Relaxed crystal structures

Sr2Ag(AsO4)2 (C2/m), relaxed in r2SCAN:
{"group": "C2/m", "cell": {"a": 12.043, "b": 5.409, "c": 6.699, "beta": 108.06}, "sites": [["Ag", "2a", 0, 0, 0], ["Sr", "4i", 0.3319, 0, 0.2792], ["As", "4i", 0.3494, 0, 0.7798], ["O", "4i", 0.216, 0, 0.6024], ["O", "4i", 0.4536, 0, 0.6644], ["O", "8j", 0.142, 0.2522, 0.0565]]}

SrFeTeO6 (C2), relaxed in HSE06:
{"group": "C2", "cell": {"a": 5.243, "b": 8.652, "c": 5.416, "beta": 91.77}, "sites": [["Sr", "2a", 0, 0, 0], ["Fe", "2b", 0, 0.6717, 0.5], ["Te", "2b", 0, 0.3324, 0.5], ["O", "4c", 0.1164, 0.5093, 0.6946], ["O", "4c", 0.1796, 0.1981, 0.7141], ["O", "4c", 0.1906, 0.816, 0.6857]]}

SrNiTeO6 (P312), relaxed in r2SCAN:
{"group": "P312", "cell": {"a": 5.012, "c": 5.458}, "sites": [["Sr", "1a", 0, 0, 0], ["Ni", "1d", "1/3", "2/3", 0.5], ["Te", "1f", "2/3", "1/3", 0.5], ["O", "6l", 0.0083, 0.3813, 0.6955]]}
